Relaxed surfaces of TlSc8S9Se3 (Pm)

Miller indices refer to the conventional cell with roughly a = 6.5 Å, b = 3.7 Å, c = 19.7 Å, beta = 90.1°. A slab's termination, or an adsorbate's site, needn't be the most stable one. Unless it was free, the lattice is the bulk crystal's, which may come from another functional.

A (11-3) slab (36 S, 32 Sc, 12 Se and 4 Tl atoms), relaxed in r2SCAN with the first 29 atoms held:
84
Lattice="7.4968 0 0 1.2965 21.938 0 0 0 26.9985" pbc="T T F"
Sc 1.354 21.071 11.356
S 1.823 1.037 11.579
S 5.715 0.987 11.694
Sc 3.719 2.69 12.006
Sc 7.551 2.855 11.981
S 5.554 4.561 12.29
S 1.948 4.513 12.403
Sc 3.708 6.407 12.629
S 5.44 8.209 12.879
S 1.819 8.159 12.984
Sc 7.324 9.993 13.236
Sc 3.66 10.085 13.246
Se 5.175 17.034 13.312
Tl 7.165 14.401 13.437
Se 1.524 17.034 13.374
Se 1.704 11.858 13.55
S 5.532 11.675 13.687
Sc 7.082 18.8 13.691
Sc 3.359 18.895 13.663
S 1.408 20.732 13.939
S 5.26 20.66 14.039
Sc 5.687 0.519 14.287
S 7.452 2.424 14.51
S 3.847 2.374 14.625
Sc 1.852 4.077 14.937
Sc 5.683 4.241 14.912
S 3.686 5.948 15.221
S 7.577 5.9 15.334
Sc 1.841 7.794 15.56
Tl 3.673 12.925 5.978
Se 5.276 15.283 6.314
Se 1.502 14.619 7.055
Sc 7.168 16.366 7.717
Sc 3.383 16.287 7.804
S 1.593 18.103 8.095
S 5.175 18.186 8.222
S 4.882 21.88 8.29
Sc 3.361 19.871 8.636
S 1.4 21.625 8.792
Sc 5.561 1.258 9.249
Sc 1.855 1.517 9.17
S 7.331 3.154 9.338
S 3.831 3.174 9.427
S 7.217 6.907 9.555
Sc 5.591 5.049 9.866
S 3.681 6.739 10.068
Tl 1.597 12.998 10.084
Se 7.077 15.649 10.202
Se 3.413 15.637 10.321
Sc 5.507 8.572 10.427
Se 3.5 10.271 10.405
Sc 1.645 8.375 10.497
S 7.396 10.172 10.694
Sc 5.254 17.508 10.715
Sc 1.469 17.419 10.761
S 7.153 19.257 11.136
S 3.297 19.352 11.062
S 7.404 9.504 15.825
S 3.559 9.585 15.751
Sc 5.42 11.413 16.23
Sc 1.763 11.453 16.218
Se 3.306 18.559 16.303
Sc 1.54 20.492 16.444
Se 7.324 13.258 16.543
Se 7.201 18.605 16.454
Sc 5.217 20.302 16.502
S 3.604 13.035 16.729
S 5.727 0.215 16.846
Sc 3.802 1.873 17.057
S 2.18 0.043 17.328
Tl 5.26 15.604 17.439
S 5.571 3.76 17.473
S 2.079 3.778 17.569
Sc 3.856 5.681 17.679
Sc 7.549 5.419 17.755
S 1.808 7.224 18.099
Sc 7.328 9.053 18.275
S 5.821 6.973 18.631
S 1.624 10.692 18.707
S 5.565 10.706 18.723
Sc 7.388 12.662 19.139
Sc 3.54 12.549 19.208
Se 5.431 14.092 20.026
S 1.745 13.803 20.117

A (101) slab (18 S, 16 Sc, 6 Se and 2 Tl atoms), relaxed in r2SCAN with the first 15 atoms held:
42
Lattice="3.7419 0 0 0 21.0917 0 0 0 26.7133" pbc="T T F"
S 0 20.397 11.229
Se 1.871 8.947 11.442
Tl 0 11.65 11.759
Sc 1.871 1.049 11.902
Se 1.871 14.291 12.155
S 0 2.76 12.307
Sc 0 16.076 12.762
S 1.871 17.855 13.156
S 0 6.559 13.558
Sc 1.871 8.348 13.999
S 1.871 0.554 14.406
Se 0 10.117 14.593
Sc 0 2.273 14.811
S 0 15.639 15.219
S 1.871 4.012 15.484
S 0 4.33 7.501
Sc 1.871 5.979 8.029
S 1.871 19.543 8.298
Se 0 7.792 8.391
S 0 13.566 8.886
Sc 0 21.078 8.862
S 1.871 1.78 9.353
Sc 1.871 14.866 9.627
Sc 0 3.565 9.837
S 0 16.878 10.183
S 1.871 5.299 10.48
Sc 1.871 18.575 10.688
Sc 0 7.171 10.958
Sc 1.871 17.22 15.681
Sc 0 5.818 16.006
S 0 19.09 16.23
S 1.871 7.561 16.581
Sc 1.871 20.84 16.863
Sc 0 9.464 17.058
S 0 1.517 17.379
Tl 0 13.558 17.627
Sc 1.871 3.326 17.849
Se 1.871 10.913 18.085
Se 1.871 16.494 18.304
S 0 4.86 18.413
Sc 0 18.368 18.642
S 1.871 19.965 19.207
